Relaxed structures from a DFT study of MoOCl4 adsorbed on amorphous SiO2 with 2.1 OSiMe3 and 2.1 OH per nm²

They can include metastable forms and reference structures, such as a clean host or a free molecule. Learned potentials proposed many of the starting structures, and made any amorphous part.

A slab (C9Cl4H36MoO61Si32), relaxed in r2SCAN+rVV10 with the first 34 atoms held:
143
Lattice="12.0481 0 0 -0.1842 12.0409 0 0 0 35" pbc="T T F"
H 6.495 8.504 5
H 1.397 2.37 5.221
H 5.891 4.253 5.189
H 11.44 11.547 5.236
O 0.269 11.591 5.618
O 0.771 2.226 5.933
O 8.161 3.645 6.092
H 10.633 4.226 6.212
Si 6.606 3.958 6.436
Si 6.571 8.685 6.449
Si 0.771 0.764 6.654
O 7.192 10.182 6.744
H 2.94 4.14 6.884
Si 9.444 3.98 7.027
O 5.941 2.668 7.147
O 7.549 7.546 7.092
O 5.076 8.57 7.086
O 2.237 0.405 7.21
O 6.488 5.182 7.481
O 9.145 0.083 7.704
O 11.695 0.874 7.784
O 9.067 5.368 7.81
O 3.884 10.753 7.875
O 9.703 2.679 7.951
Si 7.654 6.183 7.968
Si 7.948 10.878 8
Si 3.326 0.06 8.346
Si 10.2 1.178 8.301
Si 4.285 9.267 8.312
O 8.806 9.659 8.647
O 2.967 8.441 8.835
O 6.863 11.426 9.101
O 5.329 9.28 9.562
O 2.308 11.819 9.685
Si 3.013 4.296 8.332
O 3.018 5.893 8.455
O 4.473 1.162 8.66
Si 5.365 2.514 8.667
O 4.384 3.744 8.99
O 1.805 3.603 9.165
O 7.323 6.431 9.531
Si 2.854 7.018 9.571
O 6.535 2.615 9.805
O 10.335 1.092 9.907
Si 9.204 9.472 10.21
O 1.413 6.784 10.278
O 10.686 10.015 10.467
O 11.738 3.251 10.571
O 4.143 7.022 10.571
Si 1.306 3.317 10.684
O 9.009 7.964 10.721
Si 7.1 11.48 10.699
O 9.043 3.162 10.798
Si 10.457 2.346 10.941
Si 4.967 8.393 10.91
Si 7.604 2.433 11.014
Si 7.668 7.075 10.967
Si 2.013 0.293 11.14
O 7.931 0.852 11.085
O 8.179 10.357 11.101
O 1.983 1.927 11.223
O 0.32 11.835 11.364
O 6.414 7.988 11.496
O 1.693 4.581 11.655
Si 1.167 6.13 11.75
O 5.838 11.269 11.687
O 3.961 9.241 11.849
Si 11.412 10.614 11.781
O 7.97 6.011 12.132
O 11.701 6.167 12.328
O 0.253 9.378 12.321
O 2.76 11.617 12.265
O 10.721 1.819 12.438
O 7.1 2.778 12.52
O 1.944 7.196 12.718
O 10.304 11.239 12.813
Si 3.359 10.265 12.949
Si 1.147 8.489 13.344
H 7.958 10.258 13.254
Si 5.946 11.222 13.332
Si 10.28 0.687 13.499
Si 8.28 6.327 13.716
Si 7.329 1.843 13.848
O 9.722 7.076 13.8
O 7.153 10.232 13.79
O 6.213 0.685 13.875
O 8.742 1.045 13.888
Si 11.245 6.572 13.863
O 2.271 9.511 13.889
O 4.571 10.652 13.933
H 7.041 8.2 14.06
H 4.54 4.365 14.349
O 7.139 7.282 14.346
O 0.096 7.851 14.388
O 8.462 4.992 14.573
H 7.82 4.278 14.699
O 11.173 0.722 14.826
O 11.524 5.338 14.832
O 7.085 2.77 15.14
H 5.588 5.515 15.19
C 4.936 4.649 15.329
H 10.519 9.65 15.296
H 4.141 1.515 15.458
H 8.989 10.476 15.627
O 4.823 8.182 15.732
H 0.397 2.645 15.772
H 1.857 3.633 15.786
H 4.092 4.973 15.945
C 10.005 10.312 15.997
Si 5.806 3.224 16.15
H 1.133 10.955 16.08
C 0.92 3.436 16.314
Si 10.914 11.915 16.266
C 4.639 1.799 16.387
Si 11.933 4.977 16.398
H 1.775 6.578 16.535
H 5.143 0.911 16.777
C 0.617 11.598 16.797
H 1.372 0.484 16.887
H 9.736 3.962 16.881
H 9.914 9.776 16.947
Cl 6.392 10.574 17.037
H 9.193 1.212 17.073
H 3.866 2.087 17.106
C 0.874 6.383 17.122
H 0.298 7.31 17.157
H 1.17 3.065 17.311
C 10.352 4.733 17.346
H 9.768 5.658 17.344
Mo 5.242 8.601 17.27
C 10.167 0.93 17.484
H 7.32 4.549 17.568
Cl 7.277 7.622 17.63
H 10.706 1.849 17.721
C 6.612 3.736 17.74
H 0.637 11.094 17.766
Cl 3.477 9.871 17.981
H 1.189 6.143 18.141
H 7.156 2.907 18.198
H 9.991 0.39 18.417
H 10.535 4.452 18.386
H 5.866 4.089 18.456
Cl 4.358 6.903 18.541

A slab (C9Cl4H36MoO61Si32), relaxed in r2SCAN+rVV10 with the first 34 atoms held:
143
Lattice="12.0481 0 0 -0.1842 12.0409 0 0 0 35" pbc="T T F"
H 6.495 8.504 5
H 1.397 2.37 5.221
H 5.891 4.253 5.189
H 11.44 11.547 5.236
O 0.269 11.591 5.618
O 0.771 2.226 5.933
O 8.161 3.645 6.092
H 10.633 4.226 6.212
Si 6.606 3.958 6.436
Si 6.571 8.685 6.449
Si 0.771 0.764 6.654
O 7.192 10.182 6.744
H 2.94 4.14 6.884
Si 9.444 3.98 7.027
O 5.941 2.668 7.147
O 7.549 7.546 7.092
O 5.076 8.57 7.086
O 2.237 0.405 7.21
O 6.488 5.182 7.481
O 9.145 0.083 7.704
O 11.695 0.874 7.784
O 9.067 5.368 7.81
O 3.884 10.753 7.875
O 9.703 2.679 7.951
Si 7.654 6.183 7.968
Si 7.948 10.878 8
Si 3.326 0.06 8.346
Si 10.2 1.178 8.301
Si 4.285 9.267 8.312
O 8.806 9.659 8.647
O 2.967 8.441 8.835
O 6.863 11.426 9.101
O 5.329 9.28 9.562
O 2.308 11.819 9.685
Si 3.014 4.297 8.332
O 3.023 5.894 8.464
O 4.472 1.162 8.658
Si 5.365 2.513 8.666
O 4.38 3.741 8.99
O 1.799 3.612 9.161
O 7.305 6.466 9.515
Si 2.861 7.022 9.575
O 6.534 2.616 9.797
O 10.341 1.096 9.905
Si 9.183 9.472 10.216
O 1.42 6.797 10.287
O 10.665 10.014 10.47
O 11.727 3.273 10.561
O 4.139 7.034 10.586
Si 1.294 3.322 10.677
O 9.001 7.965 10.747
Si 7.089 11.496 10.702
O 9.037 3.164 10.779
Si 10.451 2.357 10.933
Si 4.977 8.399 10.923
Si 7.597 2.44 11.013
Si 7.667 7.061 10.964
Si 1.996 0.299 11.129
O 7.94 0.861 11.072
O 8.149 10.349 11.105
O 1.966 1.932 11.216
O 0.303 11.84 11.33
O 6.41 7.947 11.531
O 1.686 4.583 11.656
Si 1.169 6.131 11.746
O 5.822 11.314 11.688
Si 11.407 10.622 11.768
O 3.987 9.25 11.879
O 7.987 5.9 12.019
O 11.691 6.172 12.308
O 0.263 9.386 12.294
O 2.726 11.615 12.258
O 10.748 1.816 12.419
O 7.072 2.801 12.502
O 1.922 7.188 12.747
O 10.323 11.238 12.824
Si 3.356 10.288 12.955
H 7.841 10.169 13.182
Si 1.132 8.503 13.336
Si 5.932 11.309 13.341
Si 10.274 0.695 13.478
Si 8.532 5.685 13.532
O 9.216 4.219 13.644
O 8.74 1.048 13.836
Si 11.261 6.551 13.849
O 7.135 10.339 13.817
O 6.199 0.773 13.874
Si 7.36 1.908 13.857
O 9.672 6.82 13.856
O 2.264 9.512 13.887
O 4.54 10.747 13.936
H 10.013 4.164 14.185
H 5.07 4.733 14.397
O 0.029 7.88 14.357
H 4.096 3.259 14.453
O 7.324 5.809 14.595
H 6.766 6.594 14.594
O 11.161 0.771 14.814
O 11.635 5.311 14.808
C 4.614 4.003 15.066
O 7.198 2.759 15.198
Cl 4.923 7.819 15.385
H 10.356 9.748 15.369
H 1.867 3.408 15.623
H 3.864 4.519 15.672
H 8.883 10.655 15.733
H 0.313 2.612 15.821
H 1.048 10.919 16.015
Si 5.899 3.191 16.147
H 2.153 6.441 16.12
C 9.902 10.449 16.074
H 4.781 0.971 16.183
C 0.98 3.356 16.258
Si 10.901 12.005 16.272
Si 0.148 5.008 16.353
O 6.135 10.622 16.459
H 1.417 0.44 16.812
C 0.601 11.593 16.751
C 5.168 1.664 16.933
C 1.348 6.341 16.853
H 0.864 7.315 16.949
H 7.082 5.162 17.03
H 9.829 9.94 17.04
H 9.288 1.429 17.1
H 9.946 4.281 17.09
Cl 7.551 7.972 17.103
Mo 5.622 9.195 17.107
H 1.293 3.002 17.244
C 10.69 4.998 17.448
Cl 3.4 9.598 17.441
H 5.909 1.132 17.535
C 10.251 1.092 17.497
C 6.566 4.31 17.471
H 10.216 5.983 17.459
H 4.341 1.94 17.595
H 10.851 1.977 17.718
H 0.63 11.09 17.721
H 1.806 6.097 17.816
H 7.274 3.772 18.107
H 5.764 4.685 18.113
H 10.061 0.573 18.44
H 10.933 4.736 18.48
Cl 5.895 9.419 19.366

A slab (C9Cl4H36MoO61Si32), relaxed in r2SCAN+rVV10 with the first 34 atoms held:
143
Lattice="12.0481 0 0 -0.1842 12.0409 0 0 0 35" pbc="T T F"
H 6.495 8.504 5
H 1.397 2.37 5.221
H 5.891 4.253 5.189
H 11.44 11.547 5.236
O 0.269 11.591 5.618
O 0.771 2.226 5.933
O 8.161 3.645 6.092
H 10.633 4.226 6.212
Si 6.606 3.958 6.436
Si 6.571 8.685 6.449
Si 0.771 0.764 6.654
O 7.192 10.182 6.744
H 2.94 4.14 6.884
Si 9.444 3.98 7.027
O 5.941 2.668 7.147
O 7.549 7.546 7.092
O 5.076 8.57 7.086
O 2.237 0.405 7.21
O 6.488 5.182 7.481
O 9.145 0.083 7.704
O 11.695 0.874 7.784
O 9.067 5.368 7.81
O 3.884 10.753 7.875
O 9.703 2.679 7.951
Si 7.654 6.183 7.968
Si 7.948 10.878 8
Si 3.326 0.06 8.346
Si 10.2 1.178 8.301
Si 4.285 9.267 8.312
O 8.806 9.659 8.647
O 2.967 8.441 8.835
O 6.863 11.426 9.101
O 5.329 9.28 9.562
O 2.308 11.819 9.685
Si 3.015 4.296 8.332
O 3.023 5.893 8.451
O 4.474 1.162 8.661
Si 5.366 2.513 8.668
O 4.385 3.743 8.991
O 1.806 3.604 9.165
O 7.323 6.43 9.531
Si 2.856 7.017 9.568
O 6.535 2.614 9.807
O 10.334 1.091 9.907
Si 9.204 9.47 10.209
O 1.415 6.781 10.272
O 10.688 10.012 10.465
O 11.738 3.25 10.569
O 4.144 7.021 10.569
Si 1.306 3.316 10.683
O 9.01 7.963 10.721
Si 7.101 11.479 10.699
O 9.044 3.161 10.798
Si 10.457 2.345 10.94
Si 4.968 8.392 10.909
Si 7.605 2.431 11.015
Si 7.669 7.073 10.967
Si 2.013 0.292 11.14
O 7.933 0.85 11.085
O 8.18 10.356 11.1
O 1.983 1.926 11.223
O 0.32 11.833 11.363
O 6.415 7.987 11.496
O 1.69 4.58 11.655
Si 1.166 6.129 11.743
O 5.84 11.269 11.689
O 3.963 9.24 11.848
Si 11.415 10.611 11.778
O 7.97 6.01 12.133
O 11.697 6.176 12.314
O 0.257 9.376 12.317
O 2.761 11.616 12.265
O 10.721 1.817 12.436
O 7.106 2.775 12.524
O 1.945 7.192 12.714
O 10.306 11.234 12.811
Si 3.361 10.264 12.948
Si 1.15 8.485 13.34
H 7.963 10.259 13.264
Si 5.948 11.22 13.334
Si 10.285 0.682 13.496
Si 8.28 6.327 13.717
O 9.723 7.074 13.799
O 7.154 10.228 13.792
O 6.218 0.682 13.879
O 8.748 1.037 13.89
Si 7.337 1.837 13.851
Si 11.246 6.57 13.853
O 2.274 9.506 13.886
O 4.572 10.65 13.933
H 7.042 8.201 14.059
O 7.139 7.282 14.345
H 4.544 4.373 14.437
O 0.098 7.847 14.383
O 8.463 4.994 14.578
H 7.824 4.276 14.698
O 11.187 0.718 14.817
O 11.532 5.327 14.807
O 7.1 2.765 15.144
H 5.614 5.51 15.267
H 10.531 9.636 15.268
C 4.963 4.643 15.41
H 4.173 1.502 15.518
H 1.908 3.612 15.63
H 9.023 10.482 15.643
H 0.455 2.612 15.662
O 4.84 8.181 15.77
C 10.045 10.299 15.986
H 1.189 10.905 15.962
H 4.134 4.96 16.05
Si 5.85 3.207 16.191
C 0.994 3.399 16.192
Si 10.984 11.887 16.244
Si -0.044 4.933 16.347
C 4.689 1.778 16.439
H 1.855 6.524 16.452
C 0.703 11.547 16.701
H 1.47 0.426 16.779
H 5.202 0.888 16.811
H 9.826 3.904 16.877
H 9.97 9.757 16.934
Cl 6.462 10.552 17.049
C 0.972 6.323 17.064
H 0.402 7.252 17.134
H 9.312 1.182 17.167
H 3.932 2.058 17.177
H 1.289 3.014 17.172
C 10.457 4.664 17.342
Mo 5.292 8.595 17.3
H 9.874 5.588 17.383
C 10.306 0.891 17.52
H 7.411 4.503 17.585
Cl 7.319 7.587 17.62
H 10.862 1.804 17.738
H 0.753 11.034 17.664
C 6.696 3.698 17.767
Cl 3.554 9.886 18.04
H 1.317 6.063 18.069
H 7.238 2.859 18.209
H 10.672 4.355 18.368
H 10.18 0.341 18.456
H 5.971 4.058 18.502
Cl 4.41 6.91 18.591

A slab (C9Cl4H36MoO61Si32), relaxed in r2SCAN+rVV10 with the first 34 atoms held:
143
Lattice="12.0481 0 0 -0.1842 12.0409 0 0 0 35" pbc="T T F"
H 6.495 8.504 5
H 1.397 2.37 5.221
H 5.891 4.253 5.189
H 11.44 11.547 5.236
O 0.269 11.591 5.618
O 0.771 2.226 5.933
O 8.161 3.645 6.092
H 10.633 4.226 6.212
Si 6.606 3.958 6.436
Si 6.571 8.685 6.449
Si 0.771 0.764 6.654
O 7.192 10.182 6.744
H 2.94 4.14 6.884
Si 9.444 3.98 7.027
O 5.941 2.668 7.147
O 7.549 7.546 7.092
O 5.076 8.57 7.086
O 2.237 0.405 7.21
O 6.488 5.182 7.481
O 9.145 0.083 7.704
O 11.695 0.874 7.784
O 9.067 5.368 7.81
O 3.884 10.753 7.875
O 9.703 2.679 7.951
Si 7.654 6.183 7.968
Si 7.948 10.878 8
Si 3.326 0.06 8.346
Si 10.2 1.178 8.301
Si 4.285 9.267 8.312
O 8.806 9.659 8.647
O 2.967 8.441 8.835
O 6.863 11.426 9.101
O 5.329 9.28 9.562
O 2.308 11.819 9.685
Si 3.014 4.296 8.33
O 3.034 5.894 8.444
O 4.477 1.161 8.662
Si 5.369 2.514 8.675
O 4.38 3.74 8.991
O 1.797 3.615 9.159
O 7.323 6.437 9.536
Si 2.855 7.015 9.562
O 6.523 2.629 9.835
O 10.323 1.083 9.906
O 1.406 6.776 10.246
Si 9.205 9.471 10.207
O 10.694 10.005 10.436
O 11.724 3.241 10.557
O 4.137 7.021 10.571
Si 1.29 3.317 10.673
O 8.995 7.969 10.739
Si 7.101 11.476 10.699
O 9.041 3.156 10.815
Si 10.451 2.331 10.945
Si 4.948 8.401 10.908
Si 7.599 2.432 11.043
Si 7.644 7.095 10.972
Si 2.013 0.302 11.134
O 7.918 0.852 11.082
O 8.197 10.369 11.099
O 1.976 1.934 11.213
O 0.321 11.834 11.336
O 6.393 8.003 11.508
O 1.655 4.583 11.649
Si 1.137 6.131 11.715
Si 11.439 10.593 11.741
O 5.847 11.243 11.689
O 3.926 9.253 11.819
O 7.901 6.041 12.165
O 0.287 9.35 12.239
O 11.658 6.21 12.264
O 2.754 11.637 12.267
O 10.735 1.789 12.433
O 7.147 2.756 12.575
O 1.923 7.176 12.694
O 10.361 11.187 12.816
Si 3.348 10.275 12.935
Si 1.145 8.482 13.306
H 7.986 10.277 13.295
Si 5.955 11.188 13.336
Si 10.328 0.636 13.49
Si 8.29 6.257 13.732
O 8.772 0.913 13.838
Si 11.233 6.582 13.816
O 9.692 7.059 13.8
O 7.157 10.179 13.784
O 6.238 0.652 13.878
Si 7.396 1.773 13.867
O 2.251 9.514 13.856
O 4.565 10.639 13.913
O 0.068 7.868 14.341
H 7.114 8.181 14.251
O 8.5 4.893 14.513
O 7.153 7.23 14.478
O 11.534 5.326 14.738
O 11.219 0.717 14.816
H 7.832 4.253 14.809
Cl 4.152 7.016 14.761
O 7.263 2.625 15.227
H 2.074 3.779 15.206
H 10.556 9.641 15.222
H 0.736 2.625 15.28
H 1.379 10.85 15.58
H 4.316 1.925 15.716
C 1.245 3.423 15.825
O 6.119 5.196 15.799
H 9.146 10.505 15.848
C 10.203 10.284 16.029
Si 0.077 4.815 16.202
Si 11.226 11.833 16.198
Mo 5.82 6.761 16.327
H 1.747 0.362 16.396
H 1.83 6.553 16.447
C 0.989 11.473 16.384
H 4.439 3.509 16.491
Cl 5.775 9.128 16.478
H 6.014 11.803 16.482
C 4.719 2.46 16.58
H 7.907 0.105 16.739
Si 6.555 2.2 16.706
H 1.676 2.996 16.734
H 10.099 3.508 16.666
C 6.894 0.401 17.023
C 0.969 6.223 17.035
H 10.25 9.7 16.953
C 10.649 4.291 17.193
H 0.315 7.086 17.18
H 9.967 5.135 17.321
H 1.181 10.95 17.325
Cl 7.843 6.942 17.428
H 9.821 1.173 17.522
H 4.231 2.055 17.472
C 10.834 0.791 17.656
H 11.493 1.642 17.832
H 7.471 4.273 17.752
C 7.337 3.23 18.037
H 1.334 5.91 18.016
H 6.78 0.175 18.087
Cl 4.53 6.345 18.103
H 10.914 3.918 18.185
H 8.316 2.84 18.321
H 10.839 0.171 18.556
H 6.702 3.204 18.928

A slab (C9H36O60Si32), relaxed in r2SCAN+rVV10 with the first 34 atoms held:
137
Lattice="12.0481 0 0 -0.1842 12.0409 0 0 0 31" pbc="T T F"
H 6.495 8.504 5
H 1.397 2.37 5.221
H 5.891 4.253 5.189
H 11.44 11.547 5.236
O 0.269 11.591 5.618
O 0.771 2.226 5.933
O 8.161 3.645 6.092
H 10.633 4.226 6.212
Si 6.606 3.958 6.436
Si 6.571 8.685 6.449
Si 0.771 0.764 6.654
O 7.192 10.182 6.744
H 2.94 4.14 6.884
Si 9.444 3.98 7.027
O 5.941 2.668 7.147
O 7.549 7.546 7.092
O 5.076 8.57 7.086
O 2.237 0.405 7.21
O 6.488 5.182 7.481
O 9.145 0.083 7.704
O 11.695 0.874 7.784
O 9.067 5.368 7.81
O 3.884 10.753 7.875
O 9.703 2.679 7.951
Si 7.654 6.183 7.968
Si 7.948 10.878 8
Si 3.326 0.06 8.346
Si 10.2 1.178 8.301
Si 4.285 9.267 8.312
O 8.806 9.659 8.647
O 2.967 8.441 8.835
O 6.863 11.426 9.101
O 5.329 9.28 9.562
O 2.308 11.819 9.685
Si 3.014 4.297 8.332
O 3.024 5.894 8.452
O 4.474 1.161 8.661
Si 5.366 2.514 8.668
O 4.383 3.743 8.991
O 1.804 3.609 9.165
O 7.324 6.433 9.533
Si 2.858 7.017 9.569
O 6.533 2.617 9.809
O 10.333 1.088 9.906
Si 9.204 9.469 10.209
O 1.417 6.782 10.273
O 10.69 10.01 10.457
O 11.735 3.247 10.566
O 4.145 7.022 10.57
Si 1.302 3.317 10.682
O 9.009 7.962 10.724
Si 7.103 11.475 10.7
O 9.044 3.16 10.797
Si 10.456 2.342 10.939
Si 4.968 8.395 10.91
Si 7.605 2.431 11.014
Si 7.667 7.075 10.971
Si 2.012 0.296 11.137
O 7.931 0.85 11.079
O 8.186 10.357 11.102
O 1.982 1.929 11.221
O 0.319 11.837 11.354
O 6.413 7.99 11.5
O 1.679 4.58 11.659
Si 1.159 6.131 11.742
O 5.849 11.261 11.698
O 3.959 9.244 11.843
Si 11.423 10.606 11.766
O 7.957 6.013 12.14
O 11.686 6.192 12.302
O 0.275 9.373 12.29
O 2.757 11.62 12.264
O 10.723 1.809 12.433
O 7.112 2.769 12.526
O 1.942 7.183 12.721
O 10.324 11.22 12.815
Si 3.358 10.268 12.944
Si 1.15 8.485 13.33
H 7.97 10.264 13.346
Si 5.947 11.218 13.344
Si 10.295 0.669 13.491
Si 8.282 6.295 13.728
Si 7.352 1.823 13.844
Si 11.234 6.585 13.842
O 9.708 7.08 13.799
O 7.139 10.23 13.838
O 6.214 0.686 13.882
O 8.751 1.002 13.87
O 2.272 9.504 13.879
O 4.565 10.655 13.932
H 4.419 3.902 14.249
H 7.012 8.118 14.182
O 7.122 7.187 14.417
O 0.082 7.867 14.369
O 8.531 4.939 14.534
H 7.9 4.224 14.704
O 11.19 0.722 14.815
H 5.393 5.264 14.83
O 11.536 5.344 14.793
O 7.157 2.744 15.15
C 4.824 4.384 15.144
H 10.487 9.671 15.253
H 1.895 3.569 15.424
H 0.437 2.591 15.574
H 3.98 4.741 15.739
H 4.413 1.227 15.83
H 9.04 10.531 15.798
H 1.249 10.885 15.785
C 10.087 10.32 16.035
Si 5.871 3.214 16.138
C 1.03 3.367 16.061
Si 11.078 11.884 16.235
Si 0.029 4.915 16.298
H 1.953 6.477 16.328
H 1.592 0.402 16.599
C 0.822 11.522 16.562
C 4.919 1.709 16.668
H 9.91 3.916 16.915
H 1.4 2.974 17.011
C 1.103 6.275 16.985
H 10.098 9.75 16.968
H 5.569 0.966 17.138
H 0.551 7.209 17.102
H 9.506 1.202 17.318
H 7.247 4.928 17.254
H 4.16 1.995 17.401
C 10.577 4.654 17.365
H 10.015 5.586 17.458
H 0.948 11.006 17.517
C 10.522 0.896 17.58
C 6.664 4.066 17.583
H 11.109 1.8 17.75
H 1.498 5.992 17.965
H 7.335 3.393 18.123
H 5.908 4.421 18.288
H 10.838 4.317 18.371
H 10.473 0.344 18.522
